Relaxed surfaces of HfZrN (Pmn21)

Miller indices refer to the conventional cell with roughly a = 3.3 Å, b = 5.3 Å, c = 5.4 Å. A slab's termination, or an adsorbate's site, needn't be the most stable one. Unless it was free, the lattice is the bulk crystal's, which may come from another functional.

A (012) slab with N added as an adsorbate (Hf12N13Zr12), relaxed in RPBE with the first 18 atoms held:
37
Lattice="6.5827 0 0 0 12.2765 0 0 0 21.603" pbc="T T F"
N 1.646 7.899 6.566
N 4.937 7.899 6.566
Zr 1.646 9.922 6.934
Zr 4.937 9.922 6.934
Zr 0 3.257 7.245
Zr 3.291 3.257 7.245
N 0 11.43 7.308
N 3.291 11.43 7.308
Hf 0 7.146 7.539
Hf 3.291 7.146 7.539
Hf 1.646 0.544 7.949
Hf 4.937 0.544 7.949
N 1.646 2.757 8.647
N 4.937 2.757 8.647
Zr 1.646 4.99 9.19
Zr 4.937 4.99 9.19
Zr 0 10.467 9.508
Zr 3.291 10.467 9.508
N 0.004 6.445 9.695
N 3.287 6.445 9.695
Hf 0.002 2.213 10.055
Hf 3.29 2.213 10.055
Hf 4.937 7.944 10.135
Hf 1.646 7.913 10.235
N 4.937 10.095 11.047
N 1.646 10.015 11.135
Zr 1.646 0.013 11.759
Zr 4.937 0.064 11.795
Zr 3.399 6.035 11.923
Zr 6.474 6.035 11.923
N 0.002 1.639 12.32
N 3.29 1.64 12.319
Hf 3.367 9.332 12.336
Hf 6.506 9.33 12.336
Hf 4.937 3.163 12.435
Hf 1.646 3.036 12.508
N 4.937 7.677 12.482

A (012) slab with N added as an adsorbate (Hf12N13Zr12), relaxed in RPBE with the first 18 atoms held:
37
Lattice="6.5827 0 0 0 12.2765 0 0 0 21.603" pbc="T T F"
N 1.646 7.899 6.566
N 4.937 7.899 6.566
Zr 1.646 9.922 6.934
Zr 4.937 9.922 6.934
Zr 0 3.257 7.245
Zr 3.291 3.257 7.245
N 0 11.43 7.308
N 3.291 11.43 7.308
Hf 0 7.146 7.539
Hf 3.291 7.146 7.539
Hf 1.646 0.544 7.949
Hf 4.937 0.544 7.949
N 1.646 2.757 8.647
N 4.937 2.757 8.647
Zr 1.646 4.99 9.19
Zr 4.937 4.99 9.19
Zr 0 10.467 9.508
Zr 3.291 10.467 9.508
N 3.301 6.436 9.713
N 6.573 6.436 9.713
Hf 0.005 2.231 10.059
Hf 3.287 2.231 10.059
Hf 1.646 7.914 10.244
Hf 4.937 7.913 10.235
N 1.646 10.045 11.062
N 4.937 10.035 11.063
Zr 1.646 0.035 11.762
Zr 4.937 0.016 11.78
Zr 0.04 5.944 11.979
Zr 3.252 5.944 11.979
N 3.318 1.621 12.326
N 6.556 1.621 12.326
Hf 0.001 9.514 12.357
Hf 3.29 9.514 12.357
Hf 4.937 3.039 12.469
Hf 1.646 3.075 12.541
N 1.646 5.075 12.941

A (012) slab with N added as an adsorbate (Hf12N13Zr12), relaxed in RPBE with the first 18 atoms held:
37
Lattice="6.5827 0 0 0 12.2765 0 0 0 21.603" pbc="T T F"
N 1.646 7.899 6.566
N 4.937 7.899 6.566
Zr 1.646 9.922 6.934
Zr 4.937 9.922 6.934
Zr 0 3.257 7.245
Zr 3.291 3.257 7.245
N 0 11.43 7.308
N 3.291 11.43 7.308
Hf 0 7.146 7.539
Hf 3.291 7.146 7.539
Hf 1.646 0.544 7.949
Hf 4.937 0.544 7.949
N 1.646 2.757 8.647
N 4.937 2.757 8.647
Zr 1.646 4.99 9.19
Zr 4.937 4.99 9.19
Zr 0 10.467 9.508
Zr 3.291 10.467 9.508
N 0 6.441 9.671
N 3.291 6.469 9.676
Hf 3.291 2.208 10.029
Hf 0 2.256 10.061
Hf 1.647 7.919 10.241
Hf 4.935 7.919 10.241
N 1.648 10.036 11.064
N 4.935 10.036 11.064
Zr 1.635 0.035 11.754
Zr 4.948 0.035 11.755
Zr 0 5.927 11.837
Zr 3.291 5.856 11.926
N 3.291 1.537 12.245
N 0 1.589 12.273
Hf 0 9.528 12.359
Hf 3.291 9.53 12.356
Hf 1.725 3.088 12.564
Hf 4.857 3.088 12.563
N 3.291 4.305 13.25
